Relaxed structures from a DFT study of the (33-61) twin boundary in WC-type TaN

They can include metastable forms and reference structures, such as a clean host or a free molecule. Learned potentials proposed many of the starting structures, and made any amorphous part.

The cleaved cell (48 N and 48 Ta atoms, net moment 0.4 μB), relaxed in r2SCAN:
96
Lattice="5.0862 0 0 -2.5431 8.7779 0 0 0 37.3169" pbc="T T F"
Ta -0.05 6.04 6.688
N 1.396 7.476 6.972
Ta 2.628 0.319 7.116
N 4.133 1.465 7.293
N -0.965 4.565 7.67
Ta 2.32 5.787 7.985
N -1.018 7.252 8.182
Ta 2.393 8.645 8.451
N 1.48 1.236 8.648
Ta -0.206 2.785 8.725
N 1.466 4.233 9.186
Ta -0.196 5.597 9.434
N 1.531 7 9.672
Ta -0.181 8.431 9.887
N 4.069 1.095 10.075
Ta 2.337 2.519 10.241
N -1.052 3.909 10.545
Ta 2.341 5.334 10.856
N -1.032 6.772 11.106
Ta 2.366 8.184 11.332
N 1.514 0.843 11.531
Ta -0.192 2.262 11.727
N 1.506 3.665 12.013
Ta -0.195 5.093 12.297
N 1.503 6.525 12.549
Ta -0.187 7.939 12.781
N 4.05 0.581 12.984
Ta 2.355 2.012 13.188
N 4.046 3.43 13.449
Ta 2.344 4.854 13.735
N -1.039 6.278 13.999
Ta 2.35 7.691 14.241
N 1.512 0.327 14.423
Ta -0.186 1.763 14.636
N 1.512 3.178 14.899
Ta -0.216 4.587 15.19
N 1.465 6.062 15.505
Ta -0.195 7.445 15.723
N 4.084 0.091 15.912
Ta 2.384 1.524 16.086
N 4.031 2.889 16.242
Ta 2.352 4.314 16.581
N -1.172 5.785 16.764
N -1.073 8.687 17.162
Ta 2.418 7.333 17.254
Ta -0.103 1.426 17.518
N 1.184 4.37 18.519
Ta -0.437 5.471 18.58
Ta 2.676 2.856 18.824
Ta 0.086 8.63 18.983
N 1.123 1.431 19.135
N -1.598 7.145 19.304
N 3.624 4.348 20.007
Ta 0.226 3.031 20.165
N 3.599 1.478 20.35
Ta 0.181 0.089 20.505
N 1.057 7.523 20.778
Ta 2.696 6.017 20.99
N 1.106 4.576 21.421
Ta 2.754 3.193 21.614
N 1.046 1.758 21.815
Ta 2.752 0.328 21.984
N -1.511 7.666 22.198
Ta 0.207 6.271 22.444
N 3.6 4.88 22.753
Ta 0.217 3.435 23.025
N 3.594 1.992 23.248
Ta 0.2 0.578 23.454
N 1.043 7.931 23.681
Ta 2.744 6.517 23.92
N 1.049 5.108 24.196
Ta 2.752 3.68 24.468
N 1.055 2.244 24.688
Ta 2.75 0.827 24.91
N -1.492 8.189 25.137
Ta 0.199 6.757 25.368
N -1.499 5.351 25.646
Ta 0.201 3.919 25.895
N 3.586 2.5 26.149
Ta 0.218 1.084 26.359
N 1.05 8.418 26.573
Ta 2.738 7.017 26.828
N 1.029 5.569 27.078
Ta 2.757 4.162 27.374
N 1.039 2.741 27.561
Ta 2.761 1.307 27.874
N -1.454 8.755 27.994
Ta 0.168 7.291 28.222
N -1.454 5.932 28.526
Ta 0.225 4.417 28.793
N 3.73 2.974 28.997
Ta 0.156 1.428 29.226
N 1.246 8.692 29.416
Ta 2.24 6.771 29.762
Ta 2.21 3.377 30.276
N 1.535 5.149 30.629
